Relaxed structures: Fm-3m NaCl(100) on P42/mnm MgH2(110)

5 cells of NaCl(100) on 4 of MgH2(110), with [031] along [1-12]; the film is strained by +1.8% and −3.7% in the plane and +0.6% along its normal. The learned potential PET-MAD placed the film on the substrate, for up to three pairs of terminations. DFT then relaxed up to 6 Å on each side of the interface, with the rest of the substrate held and the rest of the film rigid, and the same atoms of each slab alone.

The interface (35 Cl, 96 H, 48 Mg and 35 Na atoms), relaxed in r2SCAN+rVV10:
214
Lattice="5.9754 6.3181 0 -5.9754 6.3181 0 0 0 50.4" pbc="T T F"
H -5.964 6.309 6.585
H -2.976 6.309 6.585
H 0.012 6.309 6.585
H 2.999 6.309 6.585
Mg -4.472 6.31 7.682
Mg -1.484 6.31 7.682
Mg 1.504 6.31 7.682
Mg 4.491 6.31 7.682
H -1.49 1.965 7.817
H 1.497 1.965 7.817
H -1.491 4.335 7.796
H 1.497 4.335 7.796
H -1.49 8.283 7.817
H 1.497 8.283 7.817
H -1.491 10.653 7.796
H 1.497 10.653 7.796
Mg 0.005 3.152 8.043
Mg -2.983 9.47 8.043
Mg 0.005 9.47 8.043
Mg 2.992 9.47 8.043
H -2.987 6.309 9.099
H 0.001 6.309 9.099
H 2.989 6.309 9.099
H 0.001 12.627 9.099
H -2.986 3.158 9.886
H 0.001 3.158 9.886
H -2.986 9.476 9.886
H 0.001 9.476 9.886
Mg -2.986 6.312 11.015
Mg 0.002 6.312 11.015
Mg 2.99 6.312 11.015
Mg 0.002 12.63 11.015
Mg -1.494 3.153 11.121
Mg 1.494 3.153 11.121
H -4.481 5.068 11.089
H -1.493 5.068 11.089
H 1.495 5.068 11.089
H 4.482 5.068 11.089
H -4.481 7.557 11.082
H -1.493 7.557 11.082
H 1.495 7.557 11.082
H 4.482 7.557 11.082
Mg -1.494 9.471 11.121
Mg 1.494 9.471 11.121
H -2.988 3.159 12.298
H 0 3.159 12.298
H 2.988 3.159 12.298
H 0 9.477 12.298
H 0 0 12.991
H -2.988 6.318 12.991
H 0 6.318 12.991
H 2.988 6.318 12.991
H -1.494 1.926 14.224
H 1.494 1.926 14.224
Mg -2.988 3.159 14.224
Mg 0 3.159 14.224
Mg 2.988 3.159 14.224
H -1.494 4.392 14.224
H 1.494 4.392 14.224
Mg -4.481 6.318 14.224
Mg -1.494 6.318 14.224
Mg 1.494 6.318 14.224
Mg 4.481 6.318 14.224
H -1.494 8.244 14.224
H 1.494 8.244 14.224
Mg 0 9.477 14.224
H -1.494 10.71 14.224
H 1.494 10.71 14.224
H 0 0 15.457
H -2.988 6.318 15.457
H 0 6.318 15.457
H 2.988 6.318 15.457
H -2.988 3.159 16.15
H 0 3.159 16.15
H 2.988 3.159 16.15
H 0 9.477 16.15
Mg 0 0 17.383
Mg -1.494 3.159 17.383
Mg 1.494 3.159 17.383
H -4.481 5.085 17.383
H -1.494 5.085 17.383
H 1.494 5.085 17.383
H 4.481 5.085 17.383
Mg -2.988 6.318 17.383
Mg 0 6.318 17.383
Mg 2.988 6.318 17.383
H -4.481 7.551 17.383
H -1.494 7.551 17.383
H 1.494 7.551 17.383
H 4.481 7.551 17.383
Mg -1.494 9.477 17.383
Mg 1.494 9.477 17.383
H -2.988 3.159 18.616
H 0 3.159 18.616
H 2.988 3.159 18.616
H 0 9.477 18.616
H 0 0 19.309
H -2.988 6.318 19.309
H 0 6.318 19.309
H 2.988 6.318 19.309
H -1.504 1.919 20.525
H 1.486 1.923 20.522
Mg -0.016 3.164 20.536
Mg 2.989 3.159 20.5
H -1.505 4.403 20.538
H 1.487 4.402 20.54
Mg -4.462 6.32 20.494
Mg 4.464 6.317 20.493
H -1.485 8.235 20.539
H 1.506 8.235 20.538
Mg 0.017 9.474 20.54
H -1.485 10.714 20.523
H 1.505 10.719 20.527
Mg -2.987 3.16 20.593
Mg -1.487 6.317 20.59
Mg 1.487 6.32 20.587
H 0.001 0 21.672
H -3.01 6.293 21.835
H 3.012 6.342 21.828
H 0.001 6.315 21.89
H -0.074 3.157 22.433
H -2.985 9.478 22.357
H 0.076 9.485 22.438
H -2.986 3.164 22.542
Mg -5.973 6.317 23.474
Mg 1.498 3.173 23.594
H 4.552 5.074 23.595
H -4.552 7.565 23.601
Mg -1.496 9.467 23.603
H 1.504 5.102 23.733
H -1.495 7.538 23.738
Mg 3.034 6.202 23.776
Mg -3.029 6.442 23.791
Mg -1.483 3.16 23.868
Mg 0.004 6.319 23.9
H 4.529 7.476 23.945
Mg 1.489 9.478 23.875
H -4.525 5.162 23.953
H -1.585 5.152 24.001
H 1.59 7.489 23.994
H 2.984 3.162 24.772
H 0.125 3.288 24.842
H -0.12 9.358 24.85
H -2.981 3.153 25.036
Cl 0.023 6.317 26.518
Cl -3.473 7.181 26.546
Cl 3.524 5.445 26.559
Na 1.286 3.72 26.714
Na -1.232 8.909 26.735
Na -2.334 4.757 26.939
Na 2.389 7.873 26.944
Na -5.95 6.314 27.202
Cl -1.052 2.437 27.328
Cl 1.106 10.193 27.33
Cl 1.282 3.802 29.694
Na 0.029 6.313 29.718
Cl -1.226 8.825 29.695
Cl -2.337 5.073 29.816
Na 3.616 5.083 29.758
Na -3.562 7.546 29.762
Cl 2.393 7.558 29.818
Na -1.16 2.544 29.924
Cl -5.948 6.315 29.912
Na 1.217 10.085 29.925
Cl -1.167 2.524 32.616
Na 1.223 3.788 32.616
Na -2.362 5.051 32.616
Cl 3.613 5.051 32.616
Na -5.947 6.315 32.616
Cl 0.028 6.315 32.616
Cl -3.557 7.579 32.616
Na 2.418 7.579 32.616
Na -1.167 8.842 32.616
Cl 1.223 10.106 32.616
Na -1.167 2.524 35.408
Cl 1.223 3.788 35.408
Cl -2.362 5.051 35.408
Na 3.613 5.051 35.408
Cl -5.947 6.315 35.408
Na 0.028 6.315 35.408
Na -3.557 7.579 35.408
Cl 2.418 7.579 35.408
Cl -1.167 8.842 35.408
Na 1.223 10.106 35.408
Cl -1.167 2.524 38.201
Na 1.223 3.788 38.201
Na -2.362 5.051 38.201
Cl 3.613 5.051 38.201
Na -5.947 6.315 38.201
Cl 0.028 6.315 38.201
Cl -3.557 7.579 38.201
Na 2.418 7.579 38.201
Na -1.167 8.842 38.201
Cl 1.223 10.106 38.201
Na -1.158 2.53 41.011
Cl 1.227 3.79 40.979
Cl -2.358 5.053 40.979
Na 3.622 5.057 41.011
Cl -5.943 6.317 40.979
Na 0.037 6.321 41.011
Na -3.548 7.584 41.011
Cl 2.422 7.58 40.979
Cl -1.163 8.844 40.979
Na 1.232 10.111 41.011
Na 1.224 3.789 43.727
Na -2.361 5.053 43.727
Na -5.946 6.316 43.727
Na 2.42 7.58 43.727
Na -1.166 8.843 43.727
Cl -1.165 2.524 43.837
Cl 3.615 5.051 43.837
Cl 0.03 6.315 43.837
Cl -3.555 7.579 43.837
Cl 1.225 10.106 43.837

The strained slab of Fm-3m NaCl(100) alone (35 Cl and 35 Na atoms), relaxed in r2SCAN+rVV10:
70
Lattice="5.9754 6.3181 0 -5.9754 6.3181 0 0 0 30.24" pbc="T T F"
Cl -1.16 2.517 6.7
Cl 3.619 5.044 6.696
Cl 0.036 6.308 6.692
Cl -3.549 7.57 6.7
Cl 1.229 10.099 6.697
Na 1.233 3.78 6.808
Na -2.352 5.04 6.809
Na -5.935 6.308 6.811
Na 2.425 7.569 6.805
Na -1.16 8.833 6.806
Na -1.165 2.511 9.515
Cl 1.23 3.78 9.547
Cl -2.356 5.043 9.549
Na 3.62 5.043 9.509
Na 0.032 6.307 9.509
Na -3.551 7.574 9.512
Cl 2.422 7.569 9.548
Cl -1.16 8.835 9.547
Na 1.23 10.098 9.507
Cl -5.94 6.308 9.551
Cl -1.159 2.518 12.326
Na 1.232 3.781 12.326
Na -2.354 5.045 12.326
Cl 3.622 5.045 12.326
Na -5.939 6.308 12.326
Cl 0.036 6.308 12.326
Cl -3.549 7.572 12.326
Na 2.427 7.572 12.326
Na -1.159 8.836 12.326
Cl 1.232 10.099 12.326
Na -1.159 2.518 15.119
Cl 1.232 3.781 15.119
Cl -2.354 5.045 15.119
Na 3.622 5.045 15.119
Cl -5.939 6.308 15.119
Na 0.036 6.308 15.119
Na -3.549 7.572 15.119
Cl 2.427 7.572 15.119
Cl -1.159 8.836 15.119
Na 1.232 10.099 15.119
Cl -1.159 2.518 17.912
Na 1.232 3.781 17.912
Na -2.354 5.045 17.912
Cl 3.622 5.045 17.912
Na -5.939 6.308 17.912
Cl 0.036 6.308 17.912
Cl -3.549 7.572 17.912
Na 2.427 7.572 17.912
Na -1.159 8.836 17.912
Cl 1.232 10.099 17.912
Na -1.15 2.523 20.721
Cl 1.236 3.783 20.69
Cl -2.35 5.047 20.69
Na 3.631 5.051 20.721
Cl -5.935 6.31 20.69
Na 0.045 6.314 20.721
Na -3.54 7.578 20.721
Cl 2.431 7.574 20.69
Cl -1.155 8.837 20.69
Na 1.24 10.105 20.721
Na 1.233 3.782 23.438
Na -2.352 5.046 23.438
Na -5.937 6.31 23.438
Na 2.428 7.573 23.438
Na -1.157 8.837 23.438
Cl -1.157 2.517 23.548
Cl 3.623 5.045 23.548
Cl 0.038 6.308 23.548
Cl -3.547 7.572 23.548
Cl 1.233 10.099 23.548
